Relaxed surfaces of ZrSiAs (P4/nmm)

Miller indices refer to the conventional cell with roughly a = 3.6 Å, c = 8.1 Å. A slab's termination, or an adsorbate's site, needn't be the most stable one. Unless it was free, the lattice is the bulk crystal's, which may come from another functional.

A (001) slab (2 As, 2 Si and 2 Zr atoms), relaxed in RPBE:
6
Lattice="3.6413 0 0 0 3.6413 0 0 0 21.4758" pbc="T T F"
As 2.731 2.731 7.667
Zr 0.91 0.91 8.552
Si 2.731 0.91 10.738
Si 0.91 2.731 10.738
Zr 2.731 2.731 12.924
As 0.91 0.91 13.808

A (001) slab with H added as an adsorbate (4 As, 1 H, 4 Si and 4 Zr atoms), relaxed in RPBE with the first 8 atoms held:
13
Lattice="3.6413 3.6413 0 -3.6413 3.6413 0 0 0 21.4758" pbc="T T F"
As -0.91 2.731 6.417
As 2.731 2.731 6.417
Zr 0.91 0.91 7.302
Zr 0.91 4.552 7.302
Si -0.91 0.91 9.488
Si -2.731 2.731 9.488
Si 0.91 2.731 9.488
Si -0.91 4.552 9.488
Zr -0.91 2.731 11.683
Zr 2.731 2.731 11.683
As 0.91 4.552 12.635
As 0.91 0.91 12.682
H 0.91 0.91 14.213

A (001) slab with OH added as an adsorbate (4 As, 1 H, 1 O, 4 Si and 4 Zr atoms), relaxed in RPBE with the first 8 atoms held:
14
Lattice="3.6413 3.6413 0 -3.6413 3.6413 0 0 0 21.4758" pbc="T T F"
As -0.91 2.731 6.417
As 2.731 2.731 6.417
Zr 0.91 0.91 7.302
Zr 0.91 4.552 7.302
Si -0.91 0.91 9.488
Si -2.731 2.731 9.488
Si 0.91 2.731 9.488
Si -0.91 4.552 9.488
Zr -0.91 2.728 11.678
Zr 2.731 2.732 11.679
As -2.728 4.55 12.608
As 0.908 4.551 12.627
O 0.792 0.902 14.467
H -1.941 4.557 14.82

A (001) slab with OH added as an adsorbate (4 As, 1 H, 1 O, 4 Si and 4 Zr atoms), relaxed in RPBE with the first 8 atoms held:
14
Lattice="3.6413 3.6413 0 -3.6413 3.6413 0 0 0 21.4758" pbc="T T F"
As -0.91 2.731 6.417
As 2.731 2.731 6.417
Zr 0.91 0.91 7.302
Zr 0.91 4.552 7.302
Si -0.91 0.91 9.488
Si -2.731 2.731 9.488
Si 0.91 2.731 9.488
Si -0.91 4.552 9.488
Zr -0.915 2.735 11.646
Zr 2.721 2.741 11.83
As 0.907 0.914 12.421
As 0.905 4.557 12.437
O -0.854 6.316 13.949
H 2.237 3.225 14.529
